Relaxed crystal structures

Tl5As (C2/m), relaxed in r2SCAN:
{"group": "C2/m", "cell": {"a": 12.153, "b": 4.039, "c": 7.44, "beta": 106.23}, "sites": [["Tl", "2a", 0, 0, 0], ["Tl", "4i", 0.3396, 0, 0.1973], ["Tl", "4i", 0.356, 0, 0.6484], ["As", "2c", 0, 0, 0.5]]}

Mg5Ru (C2/m), relaxed in r2SCAN:
{"group": "C2/m", "cell": {"a": 10.685, "b": 3.377, "c": 6.805, "beta": 108.9}, "sites": [["Mg", "2a", 0, 0, 0], ["Mg", "4i", 0.3425, 0, 0.2045], ["Mg", "4i", 0.3525, 0, 0.6427], ["Ru", "2c", 0, 0, 0.5]]}

Sc5Rh (C2/m), relaxed in r2SCAN:
{"group": "C2/m", "cell": {"a": 11.151, "b": 3.349, "c": 7.677, "beta": 111.66}, "sites": [["Sc", "2a", 0, 0, 0], ["Sc", "4i", 0.3313, 0, 0.2043], ["Sc", "4i", 0.3641, 0, 0.6288], ["Rh", "2c", 0, 0, 0.5]]}

Sc5Tc (C2/m), relaxed in r2SCAN:
{"group": "C2/m", "cell": {"a": 11.3, "b": 3.354, "c": 7.661, "beta": 110.96}, "sites": [["Sc", "2a", 0, 0, 0], ["Sc", "4i", 0.3397, 0, 0.2149], ["Sc", "4i", 0.3651, 0, 0.6378], ["Tc", "2c", 0, 0, 0.5]]}

Tc5Si (C2/m), relaxed in r2SCAN:
{"group": "C2/m", "cell": {"a": 9.506, "b": 2.893, "c": 6.4, "beta": 110.54}, "sites": [["Tc", "2a", 0, 0, 0], ["Tc", "4i", 0.3287, 0, 0.1832], ["Tc", "4i", 0.3488, 0, 0.6522], ["Si", "2c", 0, 0, 0.5]]}

Sc5Rh (C2/m), relaxed in PBEsol:
{"group": "C2/m", "cell": {"a": 10.953, "b": 3.324, "c": 7.499, "beta": 111.23}, "sites": [["Sc", "2a", 0, 0, 0], ["Sc", "4i", 0.3329, 0, 0.2038], ["Sc", "4i", 0.3627, 0, 0.6328], ["Rh", "2c", 0, 0, 0.5]]}
